Relaxed surfaces of ThGa (I41/amd)

Miller indices refer to the conventional cell with roughly a = 4.2 Å, c = 22.4 Å. A slab's termination, or an adsorbate's site, needn't be the most stable one. Unless it was free, the lattice is the bulk crystal's, which may come from another functional.

A (001) slab (4 Ga and 4 Th atoms), relaxed in RPBE:
8
Lattice="4.2997 0 0 0 4.2997 0 0 0 24.6253" pbc="T T F"
Th 0 3.225 7.97
Ga 2.15 1.075 8.568
Ga 2.15 3.225 10.294
Th 0 1.075 11.079
Th 2.15 3.225 13.547
Ga 0 1.075 14.332
Ga 2.15 1.075 16.057
Th 0 3.225 16.655

A (001) slab with H added as an adsorbate (8 Ga, 1 H and 8 Th atoms), relaxed in RPBE with the first 8 atoms held:
17
Lattice="4.2997 4.2997 0 -4.2997 4.2997 0 0 0 24.6253" pbc="T T F"
Th 0 3.225 6.72
Th 0 7.525 6.72
Ga -2.15 5.375 7.318
Ga 2.15 5.375 7.318
Ga -2.15 3.225 9.044
Ga 2.15 3.225 9.044
Th 0 1.075 9.829
Th 0 5.375 9.829
Th -2.15 3.224 12.278
Th 2.149 3.225 12.278
Ga 0 1.074 13.085
Ga 0 5.375 13.09
Ga -2.286 5.372 14.786
Ga 2.285 5.378 14.785
Th 0.003 3.401 15.501
Th -0.003 7.349 15.5
H -0.001 5.377 16.677

A (001) slab with N added as an adsorbate (8 Ga, 1 N and 8 Th atoms), relaxed in RPBE with the first 8 atoms held:
17
Lattice="4.2997 4.2997 0 -4.2997 4.2997 0 0 0 24.6253" pbc="T T F"
Th 0 3.225 6.72
Th 0 7.525 6.72
Ga -2.15 5.375 7.318
Ga 2.15 5.375 7.318
Ga -2.15 3.225 9.044
Ga 2.15 3.225 9.044
Th 0 1.075 9.829
Th 0 5.375 9.829
Th -2.162 3.232 12.287
Th 2.139 3.214 12.288
Ga 0.014 5.372 13.015
Ga -0.087 1.073 13.077
Ga -2.255 5.372 14.59
Ga 2.224 5.373 14.807
Th -0.123 3.461 15.558
Th -0.124 7.283 15.558
N -0.946 5.373 16.28

A (001) slab with N added as an adsorbate (8 Ga, 1 N and 8 Th atoms), relaxed in RPBE with the first 8 atoms held:
17
Lattice="4.2997 4.2997 0 -4.2997 4.2997 0 0 0 24.6253" pbc="T T F"
Th 0 3.225 6.72
Th 0 7.525 6.72
Ga -2.15 5.375 7.318
Ga 2.15 5.375 7.318
Ga -2.15 3.225 9.044
Ga 2.15 3.225 9.044
Th 0 1.075 9.829
Th 0 5.375 9.829
Th -2.149 3.224 12.288
Th 2.149 3.224 12.288
Ga 0 1.073 12.996
Ga 0 5.374 13.098
Ga -2.328 5.375 14.685
Ga 2.328 5.375 14.685
Th 0 3.503 15.697
Th 0 7.247 15.695
N 0 5.375 16.687
